Relaxed point defects in Ga11O15N (P1)

Each is one defect in a periodic cell, named by the atoms that it adds and removes. Nearby atoms may have rearranged, and its site needn't be the most stable one. Unless it was free, the lattice is the bulk crystal's, which may come from another functional.

One O vacancy (Ga44N4O59, charge +2), loosely relaxed in r2SCAN:
107
Lattice="-5.5862 -5.8649 8.1673 -5.5415 5.9113 8.1714 -11.5974 0.0025 -0.0103" pbc="T T T"
O -11.637 0.084 2.072
O -5.831 0.094 2.069
Ga -13.042 1.54 2.136
O -8.759 0.17 2.21
O -2.93 0.169 2.222
Ga -10.212 1.544 2.157
Ga -5.816 -1.545 3.046
Ga -11.62 -1.478 3.177
O -7.392 1.447 4.041
O -10.035 -1.42 4.11
O -4.27 -1.396 4.08
O -13.187 1.503 4.118
O -13.18 -1.438 4.246
O -7.323 -1.412 4.234
O -10.062 1.535 4.199
O -4.29 1.487 4.163
Ga -8.807 -2.862 4.31
Ga -3.05 -2.865 4.34
Ga -8.824 -0.004 4.302
Ga -2.954 -0.007 4.298
Ga -8.733 3.032 4.279
Ga -2.968 3.026 4.296
Ga -5.878 1.025 4.934
Ga -11.661 1.522 5.279
O -8.149 2.956 6.127
O -14.364 -2.852 6.192
O -8.554 -2.841 6.182
O -14.35 -0.011 6.163
O -8.478 0.004 6.156
O -14.347 3.026 6.164
Ga -12.961 4.447 6.234
O -11.639 -2.859 6.33
Ga -7.198 -1.471 6.271
Ga -12.993 -1.434 6.255
O -11.615 -0.015 6.264
O -5.796 -0.04 6.322
O -11.593 3.027 6.326
O -5.849 -2.896 6.358
Ga -14.289 -4.401 7.171
Ga -8.51 -4.34 7.215
Ga -14.285 1.502 7.187
Ga -8.421 1.481 7.218
Ga -11.337 0.028 8.14
Ga -17.145 -5.845 8.15
Ga -17.114 -2.833 8.235
Ga -11.339 -2.83 8.221
O -12.811 -1.393 8.236
Ga -17.131 0.039 8.203
Ga -11.322 3.032 8.221
O -6.972 4.417 8.201
O -12.792 4.479 8.232
O -7.011 -4.466 8.334
O -15.833 -4.405 8.277
O -12.799 -4.444 8.303
O -10.046 -4.397 8.281
O -15.863 -1.366 8.344
O -10.058 -1.383 8.332
O -7.01 -1.374 8.254
O -12.79 1.457 8.324
O -9.98 1.498 8.259
O -6.903 1.547 8.341
O -15.859 1.565 8.279
O -15.879 4.46 8.317
O -10.02 4.484 8.308
Ga -17.149 3.08 8.518
Ga -14.328 -1.388 9.329
Ga -8.544 -1.392 9.347
Ga -14.316 4.493 9.324
Ga -8.532 4.475 9.365
Ga -12.846 -4.331 10.232
N -17.213 -3.033 10.19
N -11.422 -3.035 10.187
O -11.4 0.129 10.228
N -11.389 2.841 10.173
Ga -9.995 -4.319 10.278
O -17.199 0.131 10.258
Ga -12.812 1.564 10.301
Ga -9.979 1.553 10.318
O -14.301 -2.977 10.388
O -8.512 -2.987 10.394
O -14.31 0.21 10.395
O -8.502 0.205 10.403
Ga -18.619 1.546 10.398
Ga -15.772 1.562 10.369
N -17.205 2.848 10.364
O -14.294 2.915 10.397
O -8.486 2.901 10.417
Ga -11.376 -1.487 11.238
Ga -17.169 -1.5 11.273
O -15.587 -1.422 12.265
O -9.828 -1.425 12.267
O -18.79 1.512 12.343
O -12.964 1.531 12.298
O -18.726 -1.418 12.386
O -12.91 -1.375 12.41
Ga -14.388 0.047 12.439
O -15.655 1.54 12.363
O -9.879 1.526 12.357
Ga -8.59 0.016 12.5
Ga -11.441 1.532 13.442
Ga -17.235 1.544 13.456
O -14.195 0.073 14.332
Ga -12.894 -1.227 14.436
O -19.932 -0.024 14.352
O -17.189 -0.003 14.429
O -11.404 -0.04 14.445
Ga -16.896 0.036 16.296

One O vacancy (Ga44N4O59, charge +1, atomic moments summing to 0.6 μB), loosely relaxed in r2SCAN:
107
Lattice="-5.5862 -5.8649 8.1673 -5.5415 5.9113 8.1714 -11.5974 0.0025 -0.0103" pbc="T T T"
O -11.638 0.078 2.055
O -5.833 0.093 2.051
Ga -13.046 1.531 2.137
Ga -10.214 1.537 2.15
Ga -7.247 1.53 2.118
Ga -4.419 1.538 2.149
O -8.753 0.17 2.212
O -2.931 0.161 2.223
Ga -11.618 -1.492 3.147
Ga -5.816 -1.507 3.085
O -10.036 -1.415 4.092
O -4.25 -1.436 4.076
O -13.184 1.487 4.118
O -7.402 1.477 4.085
O -13.169 -1.439 4.239
O -7.353 -1.442 4.224
O -10.082 1.519 4.185
O -4.278 1.498 4.162
Ga -8.814 -2.861 4.314
Ga -3.027 -2.874 4.329
Ga -8.793 0.003 4.304
Ga -3.008 -0.009 4.318
Ga -8.752 3.011 4.278
Ga -2.973 3.006 4.293
Ga -11.664 1.513 5.275
Ga -5.874 1.524 5.253
O -14.339 -2.867 6.184
O -8.535 -2.843 6.18
Ga -12.975 -1.441 6.244
Ga -7.165 -1.439 6.232
O -14.336 -0.025 6.172
O -8.518 -0.018 6.169
O -14.331 3.022 6.164
O -8.308 2.984 6.156
Ga -12.952 4.441 6.23
O -11.624 -2.87 6.336
O -5.832 -2.892 6.345
O -11.612 -0.016 6.274
O -5.804 -0.005 6.278
O -11.596 3.016 6.334
Ga -14.284 -4.407 7.178
Ga -8.513 -4.344 7.211
Ga -14.27 1.496 7.183
Ga -8.447 1.469 7.212
Ga -17.127 0.026 8.146
Ga -17.126 -2.843 8.228
Ga -11.342 -2.842 8.235
O -12.811 -1.399 8.236
O -7.007 -1.386 8.236
Ga -11.341 0.022 8.151
Ga -11.32 3.036 8.235
O -6.977 4.416 8.19
O -12.795 4.474 8.231
O -7.01 -4.47 8.328
O -15.835 -4.414 8.269
O -12.801 -4.442 8.321
O -10.044 -4.398 8.289
O -15.862 -1.382 8.334
O -10.066 -1.387 8.342
O -15.837 1.534 8.277
O -12.786 1.456 8.336
O -9.994 1.49 8.277
O -6.926 1.526 8.329
O -15.868 4.46 8.309
O -10.024 4.485 8.313
Ga -17.137 3.052 8.421
Ga -14.332 -1.394 9.327
Ga -8.537 -1.396 9.334
Ga -14.316 4.491 9.328
Ga -8.529 4.474 9.359
N -17.217 -3.04 10.184
N -11.422 -3.032 10.195
O -17.198 0.126 10.238
O -11.402 0.129 10.242
N -11.389 2.86 10.195
Ga -15.774 1.559 10.349
Ga -12.808 1.571 10.314
Ga -9.981 1.559 10.326
N -17.2 2.85 10.302
O -14.307 -2.982 10.379
O -8.504 -2.988 10.383
O -14.307 0.204 10.397
O -8.499 0.199 10.4
Ga -18.613 1.545 10.36
O -14.295 2.908 10.391
O -8.482 2.893 10.403
Ga -17.172 -1.5 11.254
Ga -11.371 -1.489 11.251
O -15.596 -1.423 12.249
O -9.816 -1.424 12.267
O -18.771 1.509 12.319
O -12.963 1.519 12.3
O -18.719 -1.423 12.382
O -12.913 -1.394 12.413
Ga -14.389 0.037 12.445
O -15.66 1.536 12.356
O -9.869 1.518 12.358
Ga -8.576 0.011 12.49
Ga -11.439 1.527 13.444
Ga -17.235 1.538 13.455
O -19.914 -0.021 14.342
O -14.179 0.065 14.331
Ga -12.885 -1.269 14.422
O -17.183 -0.002 14.44
O -11.404 -0.046 14.44
Ga -16.902 0.038 16.315
Ga -22.693 0.052 16.316

One N vacancy (Ga44N3O60, charge +3), relaxed in r2SCAN:
107
Lattice="-5.5862 -5.8649 8.1673 -5.5415 5.9113 8.1714 -11.5974 0.0025 -0.0103" pbc="T T T"
O -11.625 0.079 2.015
O -5.819 0.244 2.092
Ga -7.393 1.362 2.122
Ga -4.248 1.355 2.131
Ga -12.999 1.498 2.118
Ga -10.247 1.501 2.124
O -8.791 0.112 2.189
O -2.855 0.103 2.212
Ga -11.626 -1.524 3.049
Ga -5.826 -1.498 3.119
O -7.365 1.523 4.049
O -10.079 -1.443 4.071
O -4.242 -1.405 4.063
O -13.178 1.478 4.116
O -4.323 1.527 4.096
O -13.159 -1.429 4.203
O -7.378 -1.415 4.224
O -10.108 1.476 4.154
Ga -8.845 -2.863 4.31
Ga -2.997 -2.857 4.297
Ga -8.86 -0.034 4.326
Ga -2.98 -0.01 4.331
Ga -8.828 2.978 4.29
Ga -2.937 2.976 4.325
Ga -11.66 1.497 5.307
Ga -5.878 1.527 5.261
O -14.302 -2.852 6.162
O -11.603 -2.855 6.17
O -8.564 -2.853 6.195
Ga -12.971 -1.416 6.202
O -14.326 -0.023 6.171
O -8.576 -0.042 6.173
O -8.602 2.946 6.175
O -14.289 3.001 6.182
Ga -12.926 4.428 6.24
Ga -7.202 -1.407 6.257
O -11.601 -0.033 6.326
O -5.834 0.005 6.272
O -5.859 3.052 6.283
Ga -7.341 4.378 6.303
O -5.814 -2.781 6.359
O -11.595 3.001 6.374
Ga -14.265 -4.371 7.171
Ga -8.469 -4.387 7.177
Ga -8.506 1.443 7.227
Ga -14.251 1.478 7.212
Ga -11.303 -2.87 7.961
Ga -17.135 0.02 8.142
O -15.822 -4.422 8.229
Ga -17.114 -2.824 8.23
Ga -11.39 -0.012 8.229
Ga -17.116 3.018 8.18
O -15.853 4.485 8.232
O -12.775 4.533 8.25
O -6.989 4.495 8.192
O -6.959 -4.487 8.267
O -12.764 -1.487 8.263
O -7.049 -1.403 8.256
O -10.04 1.421 8.346
O -15.813 1.486 8.258
O -6.989 1.464 8.313
Ga -11.312 3.027 8.262
O -12.699 -4.297 8.386
O -10.052 -4.332 8.355
O -15.843 -1.385 8.353
O -12.778 1.409 8.388
O -10.04 4.513 8.383
O -10.201 -1.499 8.581
Ga -14.354 4.438 9.277
Ga -8.482 4.431 9.335
Ga -14.31 -1.392 9.356
Ga -8.551 -1.407 9.4
N -17.214 -3.046 10.165
O -17.204 0.123 10.219
N -17.199 2.86 10.15
N -11.403 2.891 10.214
Ga -15.784 1.559 10.287
Ga -7.01 1.557 10.279
O -8.558 -3.061 10.371
O -14.235 -3.027 10.365
O -14.3 0.195 10.417
O -8.493 0.2 10.408
Ga -12.823 1.589 10.356
Ga -9.99 1.571 10.359
O -14.305 2.904 10.377
O -8.488 2.886 10.397
O -11.417 0.16 10.476
Ga -17.173 -1.495 11.214
Ga -11.341 -0.777 12.127
O -15.623 -1.444 12.22
O -9.686 -1.416 12.215
O -18.749 1.525 12.26
O -15.662 1.523 12.315
O -12.983 1.554 12.334
O -18.684 -1.443 12.385
O -9.844 1.539 12.379
O -13.011 -1.433 12.452
Ga -20.046 0.041 12.459
Ga -14.437 0.015 12.481
Ga -17.231 1.505 13.362
Ga -11.439 1.705 13.444
O -11.406 -0.026 14.151
O -19.84 0.013 14.339
O -17.165 0.033 14.447
O -14.178 -0.003 14.366
Ga -11.087 0.024 16.217
Ga -16.881 0.036 16.296

One N vacancy (Ga44N3O60, charge +1), loosely relaxed in r2SCAN:
107
Lattice="-5.5862 -5.8649 8.1673 -5.5415 5.9113 8.1714 -11.5974 0.0025 -0.0103" pbc="T T T"
O -11.634 0.108 2.074
O -5.837 0.18 2.086
O -8.716 0.201 2.226
O -2.944 0.181 2.232
Ga -13.04 1.536 2.151
Ga -10.213 1.541 2.158
Ga -4.404 1.543 2.171
Ga -7.243 1.57 2.174
Ga -11.614 -1.511 3.08
Ga -5.816 -1.514 3.094
O -10.038 -1.42 4.053
O -4.252 -1.425 4.073
O -13.194 1.505 4.133
O -7.367 1.519 4.12
O -13.172 -1.428 4.198
O -7.356 -1.436 4.221
O -10.087 1.514 4.188
O -4.31 1.521 4.166
Ga -8.824 -2.87 4.307
Ga -3.024 -2.876 4.3
Ga -8.801 0 4.303
Ga -3.009 0 4.299
Ga -8.8 3.032 4.339
Ga -2.985 3.022 4.339
Ga -11.666 1.513 5.292
Ga -5.865 1.52 5.306
O -14.324 -2.86 6.164
O -8.561 -2.861 6.189
O -11.62 -2.85 6.182
Ga -12.991 -1.418 6.193
Ga -7.168 -1.446 6.234
O -14.338 -0.012 6.156
O -8.533 -0.031 6.167
O -14.308 3.031 6.192
O -8.499 3.013 6.198
Ga -7.127 4.442 6.239
Ga -12.947 4.455 6.247
O -5.839 -2.885 6.343
O -11.611 -0.027 6.295
O -5.811 -0.023 6.282
O -11.603 3.021 6.352
O -5.784 3.018 6.356
Ga -14.279 -4.376 7.191
Ga -8.47 -4.399 7.189
Ga -14.279 1.496 7.197
Ga -8.473 1.48 7.204
Ga -11.326 -2.872 8
Ga -17.134 -2.85 8.229
O -12.786 -1.473 8.232
O -7.029 -1.413 8.24
Ga -17.146 0.019 8.155
Ga -11.37 0.012 8.187
Ga -17.116 3.042 8.246
Ga -11.315 3.034 8.247
Ga -17.112 5.909 8.16
Ga -11.317 5.905 8.17
O -15.812 -4.396 8.29
O -10.064 -4.339 8.325
O -15.864 -1.394 8.334
O -12.794 1.441 8.343
O -6.986 1.443 8.344
O -15.817 1.482 8.286
O -10.022 1.458 8.292
O -12.787 4.522 8.258
O -6.987 4.483 8.251
O -7.005 -4.437 8.35
O -12.724 -4.306 8.371
O -15.842 4.499 8.356
O -10.055 4.512 8.376
O -10.146 -1.477 8.453
Ga -14.335 -1.386 9.327
Ga -8.536 -1.4 9.349
Ga -8.506 4.484 9.348
Ga -14.32 4.496 9.356
N -17.216 -3.027 10.197
O -17.209 0.122 10.236
O -11.428 0.087 10.239
N -17.201 2.851 10.204
N -11.401 2.851 10.201
Ga -9.994 1.537 10.331
Ga -15.78 1.56 10.316
Ga -12.818 1.554 10.328
Ga -7.025 1.558 10.315
O -14.266 -2.973 10.39
O -8.548 -3.001 10.387
O -14.304 0.194 10.394
O -8.516 0.186 10.398
O -14.289 2.904 10.397
O -8.5 2.895 10.396
Ga -11.385 -1.634 11.178
Ga -17.178 -1.482 11.255
O -9.822 -1.437 12.216
O -15.613 -1.401 12.25
O -18.778 1.507 12.277
O -15.652 1.516 12.334
O -12.964 1.523 12.308
O -18.724 -1.413 12.398
O -12.924 -1.441 12.392
O -9.868 1.523 12.354
Ga -14.35 0.018 12.47
Ga -8.594 0.011 12.483
Ga -17.243 1.505 13.373
Ga -11.436 1.523 13.448
O -19.885 0.013 14.345
O -14.095 -0.006 14.346
O -17.188 0.041 14.47
O -11.367 0.002 14.46

One N vacancy (Ga44N3O60, charge +2, atomic moments summing to 0.6 μB), loosely relaxed in r2SCAN:
107
Lattice="-5.5862 -5.8649 8.1673 -5.5415 5.9113 8.1714 -11.5974 0.0025 -0.0103" pbc="T T T"
O -11.628 0.102 2.068
O -5.828 0.215 2.086
Ga -4.302 1.419 2.142
O -2.896 0.133 2.231
O -8.755 0.159 2.225
Ga -7.338 1.443 2.152
Ga -13.019 1.526 2.153
Ga -10.228 1.537 2.158
Ga -11.617 -1.518 3.079
Ga -5.822 -1.511 3.108
O -10.055 -1.43 4.074
O -4.253 -1.416 4.072
O -13.195 1.497 4.131
O -7.357 1.526 4.086
O -4.317 1.522 4.123
O -13.168 -1.432 4.206
O -7.366 -1.427 4.223
O -10.087 1.508 4.183
Ga -8.834 -2.869 4.315
Ga -3.02 -2.868 4.306
Ga -8.829 -0.015 4.322
Ga -2.995 -0.011 4.317
Ga -8.804 3.023 4.328
Ga -2.976 3.011 4.33
Ga -11.665 1.511 5.296
Ga -5.864 1.518 5.292
O -14.32 -2.857 6.171
O -11.617 -2.851 6.172
O -8.571 -2.855 6.2
Ga -12.989 -1.417 6.198
Ga -7.169 -1.443 6.237
O -14.335 -0.012 6.165
O -8.539 -0.031 6.175
O -14.308 3.027 6.183
O -8.501 3.009 6.183
Ga -12.949 4.45 6.241
O -5.841 -2.876 6.345
O -11.605 -0.029 6.304
O -5.812 -0.021 6.274
O -11.601 3.022 6.35
O -5.79 3.019 6.337
Ga -7.143 4.442 6.255
Ga -14.281 -4.374 7.19
Ga -8.455 -4.398 7.185
Ga -14.28 1.499 7.2
Ga -8.474 1.483 7.205
Ga -11.314 -2.87 7.969
Ga -17.144 0.019 8.148
Ga -17.105 5.905 8.149
Ga -17.131 -2.847 8.228
O -12.776 -1.476 8.243
O -7.033 -1.412 8.243
Ga -11.378 0.02 8.192
Ga -17.115 3.034 8.232
Ga -11.316 3.037 8.243
O -6.983 4.476 8.238
O -15.808 -4.398 8.292
O -10.063 -4.337 8.34
O -15.862 -1.395 8.335
O -12.793 1.45 8.346
O -6.987 1.444 8.337
O -15.817 1.481 8.282
O -10.024 1.458 8.297
O -15.843 4.49 8.328
O -12.786 4.531 8.255
O -7.002 -4.442 8.353
O -12.709 -4.302 8.386
O -10.049 4.515 8.38
O -10.185 -1.494 8.547
Ga -14.335 -1.387 9.329
Ga -14.332 4.47 9.335
Ga -8.489 4.453 9.333
Ga -8.527 -1.408 9.361
N -17.216 -3.025 10.196
O -17.21 0.12 10.233
N -17.203 2.852 10.195
N -11.405 2.872 10.2
O -11.434 0.147 10.261
Ga -15.787 1.555 10.31
Ga -12.836 1.589 10.328
Ga -9.982 1.572 10.33
Ga -7.02 1.554 10.306
O -14.238 -2.99 10.384
O -8.568 -3.023 10.392
O -14.299 0.195 10.396
O -8.521 0.184 10.401
O -14.301 2.905 10.397
O -8.495 2.891 10.398
Ga -17.177 -1.48 11.252
Ga -11.383 -1.4 11.315
O -15.605 -1.408 12.236
O -9.807 -1.425 12.241
O -18.779 1.511 12.271
O -15.657 1.519 12.328
O -12.97 1.531 12.312
O -18.727 -1.416 12.39
O -12.925 -1.423 12.399
O -9.864 1.53 12.352
Ga -14.373 0.029 12.473
Ga -8.566 0.029 12.482
Ga -17.245 1.506 13.359
Ga -11.434 1.54 13.449
O -19.878 0.016 14.345
O -14.11 -0.006 14.348
O -11.38 0.009 14.449
O -17.186 0.041 14.454
Ga -16.894 0.034 16.308

One Ga vacancy (Ga43N4O60, charge -3), loosely relaxed in r2SCAN:
107
Lattice="-5.5862 -5.8649 8.1673 -5.5415 5.9113 8.1714 -11.5974 0.0025 -0.0103" pbc="T T T"
Ga -11.588 -0.003 0.007
Ga -5.875 0.036 0.1
O -5.734 0.001 2.06
O -11.661 0.092 2.05
Ga -13.046 1.538 2.148
O -8.859 0.082 2.238
Ga -4.611 1.531 2.224
O -2.937 0.18 2.262
Ga -11.58 -1.496 3.078
Ga -5.805 -1.504 3.081
O -10.044 -1.427 4.114
O -4.239 -1.445 4.105
O -13.171 1.496 4.131
O -7.337 -1.482 4.233
O -13.141 -1.445 4.211
Ga -8.697 0.039 4.191
O -10.075 1.511 4.157
O -7.387 1.493 4.224
O -4.282 1.503 4.229
Ga -8.653 2.976 4.18
Ga -8.826 -2.86 4.324
Ga -3.01 -2.871 4.314
Ga -2.998 0 4.29
Ga -2.988 3.017 4.298
Ga -11.612 1.52 5.238
Ga -5.895 1.512 5.27
O -8.553 -0.05 6.135
O -14.332 -0.032 6.147
O -8.525 3.03 6.146
O -14.33 -2.866 6.161
O -8.524 -2.895 6.186
Ga -12.954 -1.441 6.225
Ga -7.199 -1.442 6.246
O -14.3 3.019 6.162
Ga -12.924 4.448 6.234
Ga -7.174 4.437 6.246
O -11.61 -2.847 6.341
O -11.624 0.006 6.267
O -5.824 -0.024 6.297
O -11.605 3 6.334
O -5.832 -2.87 6.35
O -5.81 3.013 6.359
Ga -8.476 1.482 7.133
Ga -14.262 -4.397 7.201
Ga -8.547 -4.405 7.236
Ga -14.258 1.484 7.17
Ga -11.341 0.007 8.144
O -15.846 -4.404 8.24
O -12.779 -4.415 8.228
Ga -17.143 -2.853 8.242
O -12.845 -1.36 8.213
Ga -17.157 0.015 8.155
Ga -17.125 3.035 8.232
Ga -11.308 3.053 8.228
O -12.817 4.449 8.231
O -10.056 -4.409 8.312
O -7.023 -4.438 8.343
Ga -11.48 -2.902 8.34
O -15.881 -1.381 8.325
O -10.082 -1.396 8.285
O -7.044 -1.413 8.255
O -7 1.447 8.34
O -15.809 1.481 8.274
O -12.789 1.455 8.336
O -10.006 1.487 8.271
O -15.86 4.479 8.316
O -10.05 4.497 8.3
O -7.018 4.476 8.252
Ga -14.343 -1.411 9.347
Ga -8.605 -1.434 9.349
Ga -14.331 4.516 9.344
Ga -8.561 4.527 9.351
N -17.196 -3.06 10.188
N -11.38 -2.935 10.221
O -17.201 0.119 10.24
O -11.398 0.151 10.236
N -17.193 2.852 10.195
N -11.391 2.853 10.195
Ga -15.665 -4.304 10.274
Ga -18.614 1.563 10.313
Ga -15.777 1.559 10.325
Ga -12.814 1.571 10.317
Ga -9.983 1.562 10.319
O -8.495 -2.989 10.428
O -14.37 -2.892 10.395
O -14.31 0.215 10.404
O -8.513 0.197 10.411
O -14.297 2.899 10.395
O -8.492 2.907 10.4
Ga -17.132 -1.521 11.253
Ga -11.358 -1.482 11.259
O -15.593 -1.419 12.274
O -9.794 -1.385 12.298
O -18.749 1.521 12.299
O -12.958 1.524 12.301
O -18.691 -1.417 12.385
O -12.895 -1.365 12.415
O -15.668 1.528 12.361
O -9.866 1.53 12.364
Ga -14.375 0.01 12.49
Ga -8.552 0.023 12.484
Ga -17.233 1.533 13.507
Ga -11.449 1.532 13.47
O -19.879 -0.003 14.326
O -14.089 0.014 14.348
O -17.147 -0.019 14.467
O -11.383 0.001 14.47

One Ga vacancy (Ga43N4O60, charge -2, atomic moments summing to 0.7 μB), loosely relaxed in r2SCAN:
107
Lattice="-5.5862 -5.8649 8.1673 -5.5415 5.9113 8.1714 -11.5974 0.0025 -0.0103" pbc="T T T"
Ga -11.584 0 0.005
Ga -5.88 0.02 0.091
O -11.657 0.098 2.048
O -5.748 0.022 2.059
Ga -13.034 1.533 2.149
O -8.844 0.094 2.232
Ga -4.541 1.46 2.209
O -2.93 0.167 2.254
Ga -11.577 -1.492 3.076
Ga -5.807 -1.502 3.078
O -10.041 -1.415 4.11
O -4.238 -1.443 4.096
O -13.169 1.494 4.128
O -7.335 -1.475 4.23
O -13.143 -1.442 4.207
Ga -8.686 0.045 4.181
O -10.067 1.514 4.158
O -7.359 1.524 4.19
O -4.286 1.502 4.206
Ga -8.678 2.978 4.204
Ga -8.833 -2.851 4.326
Ga -3.014 -2.874 4.312
Ga -2.993 -0.007 4.297
Ga -2.98 3.005 4.3
Ga -11.606 1.508 5.244
Ga -5.892 1.513 5.28
O -8.545 -0.041 6.127
O -14.324 -2.869 6.159
O -8.535 -2.88 6.194
Ga -12.959 -1.437 6.213
Ga -7.189 -1.437 6.235
O -14.326 -0.026 6.151
O -14.307 3.02 6.16
O -8.53 3.03 6.155
Ga -12.929 4.443 6.235
O -11.608 -2.851 6.31
O -5.832 -2.866 6.348
O -11.611 -0.008 6.278
O -5.816 -0.023 6.296
O -11.609 2.993 6.336
Ga -7.185 4.441 6.267
O -5.812 3.02 6.356
Ga -8.475 1.481 7.141
Ga -14.266 -4.399 7.196
Ga -8.543 -4.394 7.237
Ga -14.258 1.489 7.176
O -15.841 -4.399 8.243
O -12.776 -4.405 8.244
Ga -17.138 -2.852 8.236
O -12.836 -1.387 8.216
Ga -17.153 0.023 8.154
Ga -11.352 -0.001 8.158
Ga -17.118 3.04 8.231
Ga -11.311 3.041 8.229
O -12.815 4.448 8.231
O -10.067 -4.389 8.327
O -7.025 -4.431 8.346
Ga -11.502 -2.93 8.257
O -15.88 -1.378 8.323
O -7.042 -1.41 8.25
O -12.789 1.442 8.342
O -7 1.447 8.339
O -15.808 1.484 8.274
O -10.009 1.462 8.278
O -15.856 4.485 8.313
O -10.056 4.497 8.309
O -7.016 4.478 8.255
O -10.131 -1.453 8.408
Ga -14.352 -1.398 9.345
Ga -14.333 4.518 9.346
Ga -8.555 4.506 9.345
Ga -8.565 -1.426 9.354
N -17.189 -3.053 10.188
N -11.344 -2.921 10.217
O -17.203 0.12 10.24
N -11.392 2.85 10.196
N -17.193 2.857 10.193
Ga -15.649 -4.296 10.27
O -11.413 0.143 10.254
Ga -18.612 1.566 10.309
Ga -15.778 1.565 10.322
Ga -12.826 1.582 10.322
Ga -9.983 1.56 10.321
O -8.54 -3.007 10.413
O -14.313 -2.889 10.395
O -14.31 0.217 10.406
O -8.511 0.192 10.408
O -14.301 2.904 10.397
O -8.495 2.899 10.399
Ga -17.135 -1.514 11.254
Ga -11.394 -1.419 11.321
O -15.593 -1.416 12.272
O -9.798 -1.4 12.262
O -18.755 1.515 12.291
O -12.964 1.526 12.306
O -18.703 -1.424 12.378
O -12.906 -1.369 12.425
O -15.67 1.532 12.358
O -9.869 1.522 12.361
Ga -14.386 0.022 12.494
Ga -8.554 0.021 12.48
Ga -17.239 1.523 13.479
Ga -11.452 1.536 13.472
O -19.883 -0.005 14.322
O -14.1 0.019 14.354
O -17.156 -0.014 14.466
O -11.389 0.001 14.468

One interstitial O atom (Ga44N4O61, charge -2), loosely relaxed in r2SCAN:
109
Lattice="-5.5862 -5.8649 8.1673 -5.5415 5.9113 8.1714 -11.5974 0.0025 -0.0103" pbc="T T T"
O -5.81 0.04 2.072
O -11.583 0.097 2.123
Ga -7.179 1.467 2.051
O -8.705 0.163 2.237
Ga -4.347 1.424 2.16
Ga -13.002 1.519 2.19
Ga -10.185 1.53 2.165
O -2.729 0.089 2.525
Ga -5.804 -1.542 3.083
Ga -11.64 -1.5 3.173
O -10.02 -1.426 4.104
O -4.286 -1.45 4.135
O -7.332 1.484 4.087
O -7.333 -1.438 4.227
O -10.047 1.498 4.197
O -4.302 1.511 4.188
O -13.162 1.559 4.192
Ga -8.787 -2.871 4.346
Ga -3.007 -2.874 4.314
O -13.191 -1.435 4.28
Ga -8.755 -0.007 4.302
Ga -8.716 2.997 4.274
Ga -2.979 3.011 4.29
Ga -3.024 -0.015 4.367
Ga -11.636 1.526 5.282
Ga -5.864 1.517 5.294
O -8.441 2.989 6.14
O -14.468 -2.86 6.202
O -8.386 -2.88 6.182
O -11.844 -2.662 6.193
Ga -7.108 -1.444 6.242
O -14.428 0.018 6.214
O -8.483 -0.014 6.167
O -14.39 3.028 6.175
Ga -7.079 4.435 6.212
Ga -13.132 -1.376 6.285
O -11.678 0.02 6.304
O -5.79 0.002 6.323
O -11.666 2.992 6.346
Ga -13.039 4.421 6.262
O -5.749 -2.857 6.352
O -5.768 3.007 6.373
O -10.425 -4.226 7.068
Ga -8.534 -4.451 7.219
Ga -14.291 -4.412 7.164
Ga -14.302 1.538 7.227
Ga -8.475 1.498 7.211
Ga -11.342 -2.869 8.056
Ga -17.15 -5.853 8.161
Ga -17.155 0.031 8.208
Ga -11.345 -0.005 8.159
Ga -11.415 2.999 8.246
O -10.066 4.278 8.234
O -12.836 4.434 8.231
O -6.98 4.51 8.241
O -12.781 -4.484 8.259
O -15.795 -4.414 8.318
O -6.904 -4.398 8.341
Ga -17.129 -2.868 8.258
O -12.847 -1.386 8.269
O -10.047 -1.412 8.299
O -6.997 -1.398 8.263
O -10.025 1.444 8.277
O -15.829 1.503 8.34
Ga -17.153 3.061 8.291
O -15.874 -1.381 8.388
O -12.821 1.448 8.361
O -6.989 1.471 8.375
O -15.853 4.491 8.369
O -9.327 -5.28 8.739
Ga -8.538 -1.415 9.342
Ga -8.575 4.681 9.285
Ga -14.347 -1.402 9.384
Ga -14.311 4.479 9.352
N -11.322 -3.121 10.044
N -17.18 -3.031 10.238
O -11.402 0.092 10.206
N -11.415 2.823 10.211
O -17.208 0.139 10.282
Ga -12.813 1.54 10.34
Ga -9.962 1.587 10.302
N -17.205 2.883 10.252
O -14.251 -3.018 10.379
O -8.48 -3.014 10.382
O -14.304 0.202 10.425
O -8.508 0.2 10.39
Ga -18.632 1.607 10.367
Ga -15.798 1.587 10.377
O -14.289 2.899 10.426
O -8.51 2.947 10.387
Ga -11.338 -1.566 11.144
Ga -17.177 -1.486 11.297
O -15.556 -1.433 12.217
O -9.812 -1.429 12.191
O -12.849 -1.469 12.33
O -18.764 1.526 12.333
O -12.927 1.506 12.306
O -9.869 1.518 12.331
O -18.758 -1.429 12.364
O -15.624 1.532 12.37
Ga -14.333 0.007 12.465
Ga -8.565 0.026 12.464
Ga -11.411 1.548 13.47
Ga -17.123 1.579 13.601
O -17.274 -0.147 14.298
O -14.001 -0.052 14.292
O -19.976 -0.02 14.325
O -11.322 0.004 14.449
Ga -16.626 0.032 16.091
